Relaxed structures from a DFT study of perovskite CaZrO3; (001) film at +3% biaxial strain

They can include metastable forms, forms that only their symmetry keeps from distorting, and reference structures, such as a clean host or a free molecule. Many lattices were held, and may come from another functional. Learned potentials proposed many of the starting structures, and made any amorphous part.

A crystal, started in the perovskite structure (CaZrO3), loosely relaxed in PBEsol while clamped as a (001) film:
{"group": "P2_1/m", "cell": {"a": 5.58, "b": 8.221, "c": 5.784, "beta": 92.67}, "sites": [["Ca", "2e", 0.0202, 0.25, 0.0506], ["Ca", "2e", 0.4908, 0.25, 0.5493], ["O", "2e", 0.1024, 0.75, 0.545], ["O", "2e", 0.3958, 0.75, 0.0352], ["O", "4f", 0.1976, 0.0611, 0.7995], ["O", "4f", 0.3006, 0.0531, 0.2984], ["Zr", "2b", 0.5, 0, 0], ["Zr", "2c", 0, 0, 0.5]]}

A crystal, started in the perovskite structure (CaZrO3), relaxed in PBEsol while clamped as a (001) film:
{"group": "Cc", "cell": {"a": 9.64, "b": 5.813, "c": 5.813, "beta": 124.78}, "sites": [["Ca", "4a", 0.2271, 0.2478, 0.4128], ["O", "4a", 0.0703, 0.4636, 0.534], ["O", "4a", 0.2598, 0.1481, 0.0366], ["O", "4a", 0.471, 0.4442, 0.53], ["Zr", "4a", 0.0057, 0.2482, 0.738]]}

A crystal, started in the perovskite structure (CaZrO3), relaxed in r2SCAN+rVV10 while clamped as a (001) film:
{"group": "Cc", "cell": {"a": 9.677, "b": 5.826, "c": 5.826, "beta": 124.91}, "sites": [["Ca", "4a", 0.2283, 0.2476, 0.4161], ["O", "4a", 0.0698, 0.4632, 0.533], ["O", "4a", 0.2598, 0.1482, 0.0356], ["O", "4a", 0.4706, 0.4449, 0.5287], ["Zr", "4a", 0.0055, 0.2484, 0.738]]}

A crystal, started in the perovskite structure (CaZrO3), relaxed in LDA while clamped as a (001) film:
{"group": "Cc", "cell": {"a": 9.555, "b": 5.76, "c": 5.76, "beta": 124.79}, "sites": [["Ca", "4a", 0.2265, 0.2477, 0.4115], ["O", "4a", 0.0722, 0.4641, 0.5346], ["O", "4a", 0.2595, 0.1451, 0.0373], ["O", "4a", 0.4703, 0.4422, 0.5299], ["Zr", "4a", 0.0055, 0.2484, 0.7381]]}
